Relaxed surfaces of Co2O3 (R-3c)

Miller indices refer to the conventional cell with roughly a = 4.8 Å, c = 13.0 Å. A slab's termination, or an adsorbate's site, needn't be the most stable one. Unless it was free, the lattice is the bulk crystal's, which may come from another functional.

A (0001) slab (24 Co and 36 O atoms), relaxed in r2SCAN+U:
60
Lattice="0 8.2563 0 -7.1501 4.1281 0 0 0 22.2866" pbc="T T F"
Co -0.001 0.009 7.41
Co -2.384 4.137 7.409
Co -4.768 8.265 7.408
O -1.603 2.66 7.911
O -4.055 4.192 7.91
O -6.266 5.554 7.909
O -1.5 5.554 7.908
O -3.987 6.788 7.91
O -6.438 8.319 7.909
O -1.672 8.319 7.909
O -3.883 9.681 7.909
O -6.37 10.916 7.91
Co -4.77 2.758 8.869
Co -0.003 2.758 8.87
Co -2.388 6.886 8.869
Co -2.385 1.38 9.074
Co -4.768 5.509 9.074
Co -0.002 5.509 9.074
O -0.748 1.497 10.069
O -3.31 2.738 10.067
O -5.488 4.03 10.074
O -0.721 4.03 10.074
O -3.131 5.626 10.07
O -5.693 6.867 10.067
O -0.927 6.867 10.067
O -3.105 8.158 10.074
O -5.515 9.754 10.07
Co -0.005 0.003 10.958
Co -2.388 4.131 10.958
Co -4.771 8.26 10.958
Co -0.005 2.753 11.34
Co -2.389 6.882 11.34
Co -4.772 11.01 11.34
O -1.672 2.855 12.224
O -3.851 4.146 12.231
O -6.413 5.387 12.228
O -1.646 5.387 12.227
O -4.055 6.983 12.224
O -6.234 8.275 12.231
O -1.467 8.274 12.231
O -4.029 9.516 12.229
O -6.438 11.111 12.224
Co -4.775 5.504 13.223
Co -0.009 5.504 13.223
Co -2.391 9.633 13.224
Co -2.389 4.127 13.427
Co -4.773 8.255 13.429
Co -0.006 8.255 13.429
O -0.893 1.332 14.389
O -3.105 2.694 14.388
O -5.557 4.225 14.388
O -0.791 4.224 14.386
O -3.277 5.46 14.387
O -5.489 6.821 14.388
O -0.722 6.822 14.388
O -3.173 8.354 14.388
O -5.662 9.588 14.389
Co -0.009 2.749 14.89
Co -2.393 6.876 14.888
Co -4.775 11.004 14.888

A (0001) slab (24 Co and 36 O atoms, net moment 12 μB), relaxed in r2SCAN+U:
60
Lattice="0 8.2563 0 -7.1501 4.1281 0 0 0 22.2866" pbc="T T F"
Co -2.401 4.09 7.456
Co -4.767 8.238 7.491
Co -0.048 8.26 7.477
O -1.509 2.499 7.834
O -3.904 6.621 7.837
O -1.879 8.274 7.846
O -4.224 4.156 7.881
O -6.246 5.679 7.918
O -1.484 5.662 7.928
O -6.607 8.288 7.869
O -3.855 9.824 7.876
O -6.305 10.795 7.878
Co -0.001 2.743 8.834
Co -2.392 6.861 8.831
Co -4.79 11.01 8.835
Co -4.775 5.503 9.038
Co -2.398 9.629 9.023
Co -0.01 5.497 9.053
O -0.745 1.464 10.049
O -3.293 2.769 10.048
O -5.532 4.028 10.068
O -0.763 4.012 10.063
O -3.127 5.596 10.056
O -5.668 6.896 10.064
O -0.905 6.896 10.064
O -3.15 8.141 10.056
O -5.505 9.713 10.056
Co -2.398 4.13 10.98
Co -4.777 8.255 10.983
Co -0.012 8.26 10.985
Co -0.003 2.753 11.316
Co -2.386 6.883 11.316
Co -4.774 11.009 11.31
O -1.636 2.868 12.232
O -3.879 4.113 12.236
O -6.421 5.419 12.248
O -1.654 5.416 12.242
O -4.015 6.997 12.236
O -6.26 8.242 12.24
O -1.494 8.243 12.241
O -4.037 9.547 12.243
O -6.399 11.126 12.234
Co -2.385 1.384 13.259
Co -4.767 5.511 13.259
Co 0 5.511 13.257
Co -0.003 0.014 13.467
Co -2.388 4.14 13.464
Co -4.769 8.27 13.465
O -0.908 1.209 14.377
O -2.913 2.73 14.445
O -3.29 5.337 14.374
O -5.296 6.858 14.444
O -0.53 6.857 14.443
O -5.674 9.465 14.376
O -5.634 4.378 14.457
O -0.869 4.377 14.453
O -3.252 8.506 14.456
Co -4.75 2.777 14.821
Co -7.132 6.906 14.822
Co -2.366 6.906 14.821

A (0001) slab with H2O added as an adsorbate (24 Co, 2 H and 37 O atoms, net moment 20 μB), relaxed in r2SCAN+U with the first 18 atoms held:
63
Lattice="0 8.2563 0 -7.1501 4.1281 0 0 0 22.2866" pbc="T T F"
Co -0.002 0.003 6.305
Co -2.387 4.131 6.305
Co -4.77 8.258 6.305
O -1.553 2.588 6.609
O -4.141 4.176 6.609
O -6.237 5.625 6.61
O -1.469 5.626 6.61
O -3.935 6.715 6.609
O -6.524 8.306 6.61
O -1.757 8.306 6.608
O -3.854 9.754 6.61
O -6.32 10.843 6.611
Co -0.005 2.755 7.601
Co -2.387 6.883 7.601
Co -4.771 11.01 7.601
Co -2.387 1.378 7.786
Co -4.77 5.506 7.786
Co -0.003 5.506 7.786
O -0.746 1.479 8.796
O -3.302 2.75 8.798
O -5.505 4.034 8.803
O -0.738 4.031 8.801
O -3.127 5.606 8.799
O -5.683 6.877 8.803
O -0.914 6.877 8.801
O -3.119 8.157 8.802
O -5.513 9.735 8.801
Co -0.005 0.005 9.708
Co -2.39 4.128 9.708
Co -4.77 8.258 9.71
Co -4.768 2.761 10.072
Co -0.005 2.753 10.077
Co -2.389 6.875 10.072
O -1.661 2.839 10.961
O -3.859 4.131 10.988
O -6.425 5.408 10.993
O -1.645 5.394 10.979
O -4.04 6.975 10.982
O -6.235 8.261 10.98
O -1.476 8.262 10.979
O -4.03 9.536 10.976
O -6.424 11.12 10.984
Co -4.793 5.507 12.006
Co -7.146 9.62 11.991
Co -2.402 9.632 11.964
Co -2.363 4.096 12.175
Co -4.772 8.249 12.188
Co -0.004 8.249 12.179
O -0.765 4.221 13.083
O -0.914 1.312 13.192
O -3.021 2.683 13.166
O -5.617 4.289 13.171
O -3.313 5.327 13.184
O -0.652 6.832 13.176
O -5.377 6.857 13.184
O -3.184 8.407 13.163
O -5.681 9.509 13.181
Co -2.415 6.815 13.45
Co -4.776 11.01 13.479
Co -7.05 6.997 13.873
H -1.288 0.929 14
O -6.795 6.36 15.502
H -5.905 6.506 15.844

A (0001) slab with H2O added as an adsorbate (24 Co, 2 H and 37 O atoms, net moment 22 μB), relaxed in r2SCAN+U with the first 18 atoms held:
63
Lattice="0 8.2563 0 -7.1501 4.1281 0 0 0 22.2866" pbc="T T F"
Co -0.002 0.003 6.305
Co -2.387 4.131 6.305
Co -4.77 8.258 6.305
O -1.553 2.588 6.609
O -4.141 4.176 6.609
O -6.237 5.625 6.61
O -1.469 5.626 6.61
O -3.935 6.715 6.609
O -6.524 8.306 6.61
O -1.757 8.306 6.608
O -3.854 9.754 6.61
O -6.32 10.843 6.611
Co -0.005 2.755 7.601
Co -2.387 6.883 7.601
Co -4.771 11.01 7.601
Co -2.387 1.378 7.786
Co -4.77 5.506 7.786
Co -0.003 5.506 7.786
O -0.745 1.478 8.797
O -3.301 2.75 8.797
O -5.505 4.033 8.803
O -0.738 4.03 8.802
O -3.127 5.605 8.8
O -5.683 6.877 8.802
O -0.914 6.877 8.8
O -3.12 8.157 8.803
O -5.512 9.735 8.802
Co -0.005 0.005 9.708
Co -2.391 4.126 9.707
Co -4.771 8.258 9.711
Co -4.769 2.758 10.071
Co -0.005 2.753 10.076
Co -2.39 6.876 10.071
O -1.661 2.838 10.961
O -3.86 4.126 10.984
O -6.427 5.406 10.99
O -1.646 5.393 10.977
O -4.043 6.976 10.979
O -6.239 8.261 10.983
O -1.479 8.261 10.978
O -4.033 9.536 10.979
O -6.427 11.118 10.984
Co -4.796 5.504 12.002
Co -0.002 5.493 11.995
Co -2.402 9.631 11.969
Co -2.364 4.094 12.172
Co -4.776 8.248 12.185
Co -0.008 8.251 12.179
O -0.789 4.238 13.095
O -0.908 1.32 13.181
O -3.023 2.684 13.167
O -5.619 4.286 13.169
O -3.316 5.326 13.174
O -5.38 6.846 13.166
O -0.661 6.832 13.174
O -3.193 8.408 13.165
O -5.689 9.506 13.185
Co -2.425 6.818 13.447
Co -4.779 11.009 13.477
Co -7.038 7.04 13.917
H -1.272 0.948 13.999
O -6.925 6.332 15.551
H -6.182 6.633 16.085

A (0001) slab with H2O added as an adsorbate (24 Co, 2 H and 37 O atoms, net moment 20 μB), relaxed in r2SCAN+U with the first 18 atoms held:
63
Lattice="0 8.2563 0 -7.1501 4.1281 0 0 0 22.2866" pbc="T T F"
Co -0.002 0.003 6.305
Co -2.387 4.131 6.305
Co -4.77 8.258 6.305
O -1.553 2.588 6.609
O -4.141 4.176 6.609
O -6.237 5.625 6.61
O -1.469 5.626 6.61
O -3.935 6.715 6.609
O -6.524 8.306 6.61
O -1.757 8.306 6.608
O -3.854 9.754 6.61
O -6.32 10.843 6.611
Co -0.005 2.755 7.601
Co -2.387 6.883 7.601
Co -4.771 11.01 7.601
Co -2.387 1.378 7.786
Co -4.77 5.506 7.786
Co -0.003 5.506 7.786
O -0.744 1.477 8.798
O -3.3 2.748 8.798
O -5.504 4.031 8.802
O -0.738 4.03 8.8
O -3.127 5.607 8.799
O -5.683 6.877 8.8
O -0.915 6.877 8.802
O -3.12 8.159 8.802
O -5.512 9.737 8.801
Co -0.001 0.001 9.713
Co -2.39 4.128 9.706
Co -4.771 8.259 9.707
Co -0.005 2.75 10.073
Co -2.387 6.879 10.073
Co -4.772 11.009 10.075
O -1.657 2.855 10.963
O -3.862 4.132 10.987
O -6.418 5.399 10.982
O -1.643 5.4 10.981
O -4.046 6.973 10.976
O -6.243 8.261 10.967
O -1.471 8.268 10.982
O -4.033 9.53 10.985
O -6.422 11.108 10.996
Co -2.373 1.395 11.982
Co -4.789 5.509 11.992
Co -0.007 5.48 11.992
Co -0.013 0.018 12.189
Co -2.368 4.119 12.176
Co -4.793 8.239 12.176
O -0.92 1.315 13.144
O -0.794 4.199 13.119
O -5.462 6.828 13.136
O -3.006 2.707 13.17
O -5.604 4.28 13.207
O -3.307 5.381 13.172
O -0.646 6.832 13.189
O -3.221 8.427 13.166
O -5.701 9.492 13.176
Co -4.755 10.963 13.436
Co -2.403 6.879 13.458
Co -0.01 2.733 13.766
H -5.986 5.066 14.587
O -6.549 5.618 15.213
H -0.153 0.909 15.376

A (0001) slab with H2O added as an adsorbate (24 Co, 2 H and 37 O atoms, net moment 22 μB), relaxed in r2SCAN+U with the first 18 atoms held:
63
Lattice="0 8.2563 0 -7.1501 4.1281 0 0 0 22.2866" pbc="T T F"
Co -0.002 0.003 6.305
Co -2.387 4.131 6.305
Co -4.77 8.258 6.305
O -1.553 2.588 6.609
O -4.141 4.176 6.609
O -6.237 5.625 6.61
O -1.469 5.626 6.61
O -3.935 6.715 6.609
O -6.524 8.306 6.61
O -1.757 8.306 6.608
O -3.854 9.754 6.61
O -6.32 10.843 6.611
Co -0.005 2.755 7.601
Co -2.387 6.883 7.601
Co -4.771 11.01 7.601
Co -2.387 1.378 7.786
Co -4.77 5.506 7.786
Co -0.003 5.506 7.786
O -0.744 1.476 8.8
O -3.3 2.75 8.797
O -5.505 4.034 8.804
O -0.739 4.031 8.799
O -3.126 5.605 8.801
O -5.683 6.876 8.8
O -0.913 6.877 8.802
O -3.12 8.157 8.802
O -5.514 9.737 8.8
Co -0.003 0.002 9.718
Co -2.389 4.126 9.708
Co -4.772 8.26 9.705
Co -4.774 2.756 10.072
Co -0.007 2.752 10.075
Co -2.388 6.877 10.071
O -1.66 2.848 10.966
O -3.857 4.128 10.994
O -6.424 5.405 11.002
O -1.643 5.395 10.979
O -4.039 6.977 10.975
O -6.246 8.259 10.971
O -1.477 8.259 10.981
O -4.039 9.537 10.966
O -6.42 11.108 11
Co -4.781 5.518 12.006
Co -0.005 5.481 11.993
Co -2.394 9.632 11.987
Co -2.366 4.114 12.18
Co -4.777 8.252 12.171
Co -0.026 8.269 12.197
O -0.805 4.212 13.109
O -0.99 1.244 13.163
O -3.021 2.706 13.17
O -5.623 4.306 13.228
O -3.293 5.368 13.177
O -0.659 6.815 13.186
O -5.369 6.86 13.163
O -3.238 8.43 13.163
O -5.697 9.504 13.168
Co -4.773 10.991 13.44
Co -2.418 6.888 13.465
Co -7.139 6.833 13.71
H -5.953 5.182 14.764
O -6.572 5.722 15.318
H -0.171 0.996 15.455

A (0001) slab with H2O added as an adsorbate (24 Co, 2 H and 37 O atoms, net moment 24 μB), relaxed in r2SCAN+U with the first 18 atoms held:
63
Lattice="0 8.2563 0 -7.1501 4.1281 0 0 0 22.2866" pbc="T T F"
Co -0.002 0.003 6.305
Co -2.387 4.131 6.305
Co -4.77 8.258 6.305
O -1.553 2.588 6.609
O -4.141 4.176 6.609
O -6.237 5.625 6.61
O -1.469 5.626 6.61
O -3.935 6.715 6.609
O -6.524 8.306 6.61
O -1.757 8.306 6.608
O -3.854 9.754 6.61
O -6.32 10.843 6.611
Co -0.005 2.755 7.601
Co -2.387 6.883 7.601
Co -4.771 11.01 7.601
Co -2.387 1.378 7.786
Co -4.77 5.506 7.786
Co -0.003 5.506 7.786
O -0.745 1.477 8.798
O -3.298 2.75 8.799
O -5.504 4.032 8.804
O -0.739 4.032 8.801
O -3.128 5.605 8.8
O -5.684 6.877 8.8
O -0.914 6.876 8.801
O -3.122 8.158 8.802
O -5.512 9.736 8.8
Co -0.003 0.003 9.711
Co -2.389 4.129 9.711
Co -4.775 8.259 9.707
Co -4.77 2.754 10.071
Co -0.008 2.753 10.075
Co -2.392 6.879 10.071
O -1.658 2.854 10.976
O -3.86 4.133 10.989
O -6.422 5.404 10.988
O -1.649 5.405 10.984
O -4.047 6.977 10.976
O -6.252 8.266 10.976
O -1.476 8.259 10.979
O -4.037 9.535 10.976
O -6.417 11.109 10.988
Co -4.789 5.519 12.002
Co -0.006 5.506 11.997
Co -2.395 9.632 11.983
Co -2.382 4.126 12.183
Co -4.788 8.248 12.175
Co -0.011 8.257 12.184
O -0.94 1.252 13.15
O -3.014 2.705 13.174
O -5.619 4.306 13.225
O -0.821 4.289 13.171
O -3.309 5.377 13.18
O -5.418 6.841 13.155
O -0.645 6.834 13.179
O -3.231 8.422 13.162
O -5.692 9.514 13.169
Co -2.405 6.877 13.461
Co -4.766 10.996 13.451
Co -0.073 2.738 13.647
H -5.958 5.248 14.781
O -6.489 5.846 15.363
H -0.037 1.158 15.721

A (0001) slab with H2O added as an adsorbate (24 Co, 2 H and 37 O atoms, net moment 24 μB), relaxed in r2SCAN+U with the first 18 atoms held:
63
Lattice="0 8.2563 0 -7.1501 4.1281 0 0 0 22.2866" pbc="T T F"
Co -0.002 0.003 6.305
Co -2.387 4.131 6.305
Co -4.77 8.258 6.305
O -1.553 2.588 6.609
O -4.141 4.176 6.609
O -6.237 5.625 6.61
O -1.469 5.626 6.61
O -3.935 6.715 6.609
O -6.524 8.306 6.61
O -1.757 8.306 6.608
O -3.854 9.754 6.61
O -6.32 10.843 6.611
Co -0.005 2.755 7.601
Co -2.387 6.883 7.601
Co -4.771 11.01 7.601
Co -2.387 1.378 7.786
Co -4.77 5.506 7.786
Co -0.003 5.506 7.786
O -0.744 1.481 8.8
O -3.298 2.75 8.798
O -5.506 4.034 8.799
O -0.736 4.032 8.801
O -3.125 5.608 8.801
O -5.681 6.879 8.802
O -0.913 6.879 8.8
O -3.12 8.158 8.801
O -5.511 9.736 8.802
Co -0.003 0.004 9.708
Co -2.388 4.128 9.708
Co -4.769 8.259 9.711
Co -4.769 2.756 10.07
Co -0.003 2.755 10.077
Co -2.386 6.878 10.07
O -1.657 2.849 10.968
O -3.861 4.125 10.973
O -6.424 5.401 10.98
O -1.649 5.399 10.985
O -4.037 6.977 10.976
O -6.235 8.26 10.984
O -1.473 8.266 10.977
O -4.028 9.536 10.982
O -6.426 11.116 10.99
Co -2.392 1.385 11.962
Co -4.791 5.503 11.994
Co -0.005 5.491 12.002
Co -0.002 0.002 12.18
Co -2.384 4.107 12.177
Co -4.764 8.246 12.185
O -0.833 4.272 13.142
O -5.416 6.826 13.129
O -0.877 1.348 13.188
O -3.03 2.685 13.161
O -5.615 4.285 13.176
O -3.328 5.34 13.175
O -0.646 6.846 13.183
O -3.175 8.408 13.162
O -5.692 9.489 13.197
Co -2.409 6.815 13.449
Co -4.783 10.997 13.476
H -1.299 0.996 13.986
Co -7.035 7.087 13.968
O -7.132 6.686 15.708
H -6.383 6.195 16.058

A (0001) slab with NH3 added as an adsorbate (24 Co, 3 H, 1 N and 36 O atoms, net moment 24 μB), relaxed in r2SCAN+U with the first 18 atoms held:
64
Lattice="0 8.2563 0 -7.1501 4.1281 0 0 0 22.2866" pbc="T T F"
Co -0.002 0.003 6.305
Co -2.387 4.131 6.305
Co -4.77 8.258 6.305
O -1.553 2.588 6.609
O -4.141 4.176 6.609
O -6.237 5.625 6.61
O -1.469 5.626 6.61
O -3.935 6.715 6.609
O -6.524 8.306 6.61
O -1.757 8.306 6.608
O -3.854 9.754 6.61
O -6.32 10.843 6.611
Co -0.005 2.755 7.601
Co -2.387 6.883 7.601
Co -4.771 11.01 7.601
Co -2.387 1.378 7.786
Co -4.77 5.506 7.786
Co -0.003 5.506 7.786
O -0.745 1.478 8.797
O -3.299 2.751 8.801
O -5.505 4.03 8.803
O -0.739 4.03 8.802
O -3.126 5.607 8.801
O -5.683 6.876 8.799
O -0.914 6.879 8.799
O -3.121 8.159 8.801
O -5.51 9.735 8.802
Co -0.006 0.005 9.708
Co -2.387 4.13 9.712
Co -4.771 8.255 9.708
Co -0.008 2.749 10.068
Co -4.77 2.754 10.069
Co -2.387 6.883 10.074
O -1.653 2.852 10.985
O -3.86 4.135 10.981
O -6.417 5.404 10.983
O -1.651 5.403 10.975
O -4.037 6.981 10.974
O -6.248 8.255 10.977
O -1.476 8.265 10.978
O -4.03 9.532 10.979
O -6.423 11.108 10.975
Co -4.756 5.51 11.998
Co -0.013 5.504 11.983
Co -2.391 9.627 11.997
Co -2.395 4.146 12.184
Co -4.763 8.251 12.174
Co -0.008 8.252 12.177
O -0.664 6.817 13.123
O -3.229 8.397 13.146
O -0.916 1.261 13.189
O -3.015 2.707 13.181
O -5.612 4.295 13.179
O -0.848 4.31 13.178
O -3.298 5.421 13.155
O -5.389 6.836 13.178
O -5.691 9.513 13.166
Co -7.143 6.905 13.415
Co -4.772 11.009 13.434
Co -2.355 6.911 13.734
H -1.38 8.772 14.938
N -1.725 7.984 15.497
H -0.949 7.588 16.013
H -2.425 8.323 16.145

A (0001) slab with NH3 added as an adsorbate (24 Co, 3 H, 1 N and 36 O atoms, net moment 24 μB), relaxed in r2SCAN+U with the first 18 atoms held:
64
Lattice="0 8.2563 0 -7.1501 4.1281 0 0 0 22.2866" pbc="T T F"
Co -0.002 0.003 6.305
Co -2.387 4.131 6.305
Co -4.77 8.258 6.305
O -1.553 2.588 6.609
O -4.141 4.176 6.609
O -6.237 5.625 6.61
O -1.469 5.626 6.61
O -3.935 6.715 6.609
O -6.524 8.306 6.61
O -1.757 8.306 6.608
O -3.854 9.754 6.61
O -6.32 10.843 6.611
Co -0.005 2.755 7.601
Co -2.387 6.883 7.601
Co -4.771 11.01 7.601
Co -2.387 1.378 7.786
Co -4.77 5.506 7.786
Co -0.003 5.506 7.786
O -0.745 1.48 8.798
O -3.3 2.75 8.802
O -5.506 4.031 8.802
O -0.738 4.033 8.802
O -3.127 5.606 8.802
O -5.681 6.877 8.798
O -0.916 6.876 8.801
O -3.12 8.158 8.802
O -5.512 9.734 8.799
Co -0.007 0.005 9.708
Co -2.388 4.13 9.713
Co -4.771 8.257 9.706
Co -0.005 2.752 10.069
Co -2.39 6.881 10.077
Co -4.776 11.011 10.071
O -1.655 2.849 10.984
O -3.867 4.138 10.98
O -6.425 5.411 10.973
O -1.656 5.4 10.988
O -4.038 6.989 10.977
O -6.238 8.263 10.988
O -1.481 8.267 10.97
O -4.031 9.529 10.98
O -6.428 11.114 10.982
Co -2.384 1.377 11.964
Co -4.767 5.527 11.995
Co -0.019 5.515 12.005
Co -2.407 4.132 12.189
Co -4.773 8.254 12.178
Co -0.031 8.263 12.178
O -3.312 5.402 13.134
O -0.656 6.841 13.146
O -0.938 1.275 13.167
O -3.058 2.673 13.167
O -5.641 4.34 13.176
O -0.866 4.316 13.201
O -5.41 6.848 13.175
O -3.171 8.339 13.182
O -5.674 9.517 13.184
Co -4.823 2.806 13.433
Co -0.016 2.771 13.457
Co -2.267 6.659 13.983
H -3.282 8.884 13.975
N -2.536 6.871 15.784
H -3.349 6.505 16.259
H -1.889 7.262 16.454

A (0001) slab with NH3 added as an adsorbate (24 Co, 3 H, 1 N and 36 O atoms, net moment 20 μB), relaxed in r2SCAN+U with the first 18 atoms held:
64
Lattice="0 8.2563 0 -7.1501 4.1281 0 0 0 22.2866" pbc="T T F"
Co -0.002 0.003 6.305
Co -2.387 4.131 6.305
Co -4.77 8.258 6.305
O -1.553 2.588 6.609
O -4.141 4.176 6.609
O -6.237 5.625 6.61
O -1.469 5.626 6.61
O -3.935 6.715 6.609
O -6.524 8.306 6.61
O -1.757 8.306 6.608
O -3.854 9.754 6.61
O -6.32 10.843 6.611
Co -0.005 2.755 7.601
Co -2.387 6.883 7.601
Co -4.771 11.01 7.601
Co -2.387 1.378 7.786
Co -4.77 5.506 7.786
Co -0.003 5.506 7.786
O -0.748 1.475 8.8
O -3.299 2.75 8.801
O -5.507 4.032 8.804
O -0.739 4.028 8.801
O -3.126 5.607 8.797
O -5.684 6.874 8.799
O -0.915 6.879 8.802
O -3.12 8.16 8.8
O -5.512 9.736 8.801
Co -0.007 0.004 9.717
Co -2.386 4.13 9.709
Co -4.774 8.257 9.704
Co -0.009 2.75 10.071
Co -4.771 2.759 10.072
Co -2.389 6.881 10.074
O -1.657 2.85 10.992
O -3.857 4.149 10.979
O -6.423 5.404 10.997
O -1.643 5.404 10.965
O -4.041 6.989 10.97
O -6.251 8.258 10.966
O -1.483 8.255 11.003
O -4.032 9.539 10.982
O -6.423 11.113 10.98
Co -4.756 5.529 11.992
Co -0.01 5.507 11.981
Co -2.403 9.625 12.014
Co -2.386 4.164 12.178
Co -0.006 8.24 12.196
Co -4.776 8.259 12.17
O -3.245 5.503 13.102
O -0.927 1.241 13.217
O -3.013 2.735 13.188
O -5.585 4.303 13.179
O -0.841 4.303 13.169
O -5.404 6.843 13.173
O -0.611 6.782 13.171
O -3.291 8.44 13.195
O -5.693 9.513 13.162
Co -0.005 2.764 13.419
Co -4.77 11.002 13.443
Co -2.35 6.955 13.659
H -1.396 8.69 14.896
N -1.794 7.857 15.351
H -1.071 7.375 15.87
H -2.551 8.139 15.961

A (0001) slab with NH3 added as an adsorbate (24 Co, 3 H, 1 N and 36 O atoms, net moment 22 μB), relaxed in r2SCAN+U with the first 18 atoms held:
64
Lattice="0 8.2563 0 -7.1501 4.1281 0 0 0 22.2866" pbc="T T F"
Co -0.002 0.003 6.305
Co -2.387 4.131 6.305
Co -4.77 8.258 6.305
O -1.553 2.588 6.609
O -4.141 4.176 6.609
O -6.237 5.625 6.61
O -1.469 5.626 6.61
O -3.935 6.715 6.609
O -6.524 8.306 6.61
O -1.757 8.306 6.608
O -3.854 9.754 6.61
O -6.32 10.843 6.611
Co -0.005 2.755 7.601
Co -2.387 6.883 7.601
Co -4.771 11.01 7.601
Co -2.387 1.378 7.786
Co -4.77 5.506 7.786
Co -0.003 5.506 7.786
O -0.748 1.476 8.802
O -3.299 2.75 8.801
O -5.507 4.033 8.804
O -0.737 4.029 8.8
O -3.125 5.608 8.798
O -5.682 6.874 8.797
O -0.915 6.879 8.803
O -3.12 8.16 8.801
O -5.512 9.735 8.799
Co -0.006 0.003 9.718
Co -2.384 4.13 9.708
Co -4.774 8.256 9.704
Co -4.772 2.757 10.071
Co -0.008 2.751 10.071
Co -2.388 6.88 10.075
O -1.655 2.852 10.992
O -3.858 4.147 10.977
O -6.42 5.407 10.999
O -1.643 5.403 10.972
O -4.038 6.987 10.97
O -6.25 8.254 10.966
O -1.481 8.252 11.002
O -4.034 9.537 10.979
O -6.421 11.11 10.982
Co -4.756 5.525 11.99
Co -0.01 5.507 11.992
Co -2.402 9.623 12.007
Co -2.393 4.159 12.18
Co -0.008 8.237 12.195
Co -4.77 8.259 12.173
O -3.26 5.468 13.097
O -0.929 1.24 13.212
O -3.025 2.729 13.185
O -5.585 4.301 13.179
O -0.849 4.301 13.178
O -5.396 6.839 13.174
O -0.59 6.791 13.174
O -3.281 8.452 13.175
O -5.694 9.498 13.166
Co -0.004 2.76 13.411
Co -4.784 10.992 13.449
Co -2.361 6.929 13.703
H -1.416 8.678 14.96
N -1.832 7.861 15.42
H -1.123 7.4 15.976
H -2.591 8.177 16.011

A (0001) slab with NH3 added as an adsorbate (24 Co, 3 H, 1 N and 36 O atoms, net moment 24 μB), relaxed in r2SCAN+U with the first 18 atoms held:
64
Lattice="0 8.2563 0 -7.1501 4.1281 0 0 0 22.2866" pbc="T T F"
Co -0.002 0.003 6.305
Co -2.387 4.131 6.305
Co -4.77 8.258 6.305
O -1.553 2.588 6.609
O -4.141 4.176 6.609
O -6.237 5.625 6.61
O -1.469 5.626 6.61
O -3.935 6.715 6.609
O -6.524 8.306 6.61
O -1.757 8.306 6.608
O -3.854 9.754 6.61
O -6.32 10.843 6.611
Co -0.005 2.755 7.601
Co -2.387 6.883 7.601
Co -4.771 11.01 7.601
Co -2.387 1.378 7.786
Co -4.77 5.506 7.786
Co -0.003 5.506 7.786
O -0.743 1.48 8.801
O -3.297 2.751 8.801
O -5.506 4.032 8.801
O -0.736 4.031 8.801
O -3.127 5.608 8.8
O -5.679 6.878 8.799
O -0.915 6.88 8.802
O -3.122 8.161 8.799
O -5.51 9.735 8.801
Co -0.005 0.005 9.713
Co -2.386 4.131 9.709
Co -4.771 8.256 9.709
Co 0 2.754 10.069
Co -2.389 6.883 10.074
Co -4.775 11.011 10.069
O -1.646 2.852 10.981
O -3.861 4.13 10.982
O -6.417 5.41 10.988
O -1.655 5.403 10.98
O -4.037 6.981 10.983
O -6.242 8.259 10.979
O -1.482 8.264 10.98
O -4.031 9.535 10.979
O -6.428 11.11 10.978
Co -2.384 1.382 11.994
Co -4.766 5.503 11.997
Co -0.02 5.518 11.995
Co -2.385 4.127 12.18
Co -0.022 8.242 12.185
Co -4.769 8.262 12.177
O -3.219 8.44 13.149
O -0.924 1.25 13.195
O -3.014 2.707 13.176
O -5.615 4.293 13.178
O -0.843 4.296 13.181
O -3.294 5.374 13.163
O -5.383 6.837 13.185
O -0.657 6.821 13.153
O -5.691 9.514 13.177
Co -7.147 6.88 13.424
Co -4.773 11.009 13.438
Co -2.485 6.893 13.638
H -1.039 6.427 15.648
N -1.794 7.102 15.591
H -1.372 8.026 15.574
H -2.397 7.021 16.399

A (0001) slab (24 Co and 36 O atoms, net moment 24 μB), relaxed in r2SCAN+U with the first 18 atoms held:
60
Lattice="0 8.2563 0 -7.1501 4.1281 0 0 0 22.2866" pbc="T T F"
Co -0.002 0.003 6.305
Co -2.387 4.131 6.305
Co -4.77 8.258 6.305
O -1.553 2.588 6.609
O -4.141 4.176 6.609
O -6.237 5.625 6.61
O -1.469 5.626 6.61
O -3.935 6.715 6.609
O -6.524 8.306 6.61
O -1.757 8.306 6.608
O -3.854 9.754 6.61
O -6.32 10.843 6.611
Co -0.005 2.755 7.601
Co -2.387 6.883 7.601
Co -4.771 11.01 7.601
Co -2.387 1.378 7.786
Co -4.77 5.506 7.786
Co -0.003 5.506 7.786
O -0.743 1.48 8.8
O -3.297 2.751 8.8
O -5.504 4.031 8.801
O -0.738 4.032 8.801
O -3.126 5.608 8.8
O -5.681 6.879 8.8
O -0.913 6.879 8.801
O -3.121 8.16 8.8
O -5.51 9.735 8.801
Co -0.004 0.003 9.71
Co -2.388 4.13 9.71
Co -4.77 8.258 9.71
Co -4.77 2.754 10.072
Co -0.004 2.753 10.071
Co -2.387 6.883 10.071
O -1.654 2.853 10.981
O -3.86 4.134 10.981
O -6.414 5.404 10.981
O -1.648 5.405 10.98
O -4.037 6.981 10.981
O -6.244 8.261 10.98
O -1.476 8.262 10.98
O -4.031 9.532 10.98
O -6.42 11.108 10.98
Co -2.387 1.378 11.996
Co -4.771 5.506 11.995
Co -0.004 5.506 11.995
Co -0.003 0.001 12.18
Co -2.387 4.131 12.18
Co -4.771 8.257 12.18
O -0.921 1.258 13.172
O -3.017 2.707 13.172
O -5.605 4.295 13.172
O -0.839 4.297 13.17
O -3.305 5.388 13.172
O -5.402 6.834 13.172
O -0.634 6.834 13.17
O -3.224 8.424 13.172
O -5.689 9.516 13.17
Co -0.005 2.754 13.476
Co -2.387 6.883 13.476
Co -4.77 11.009 13.477
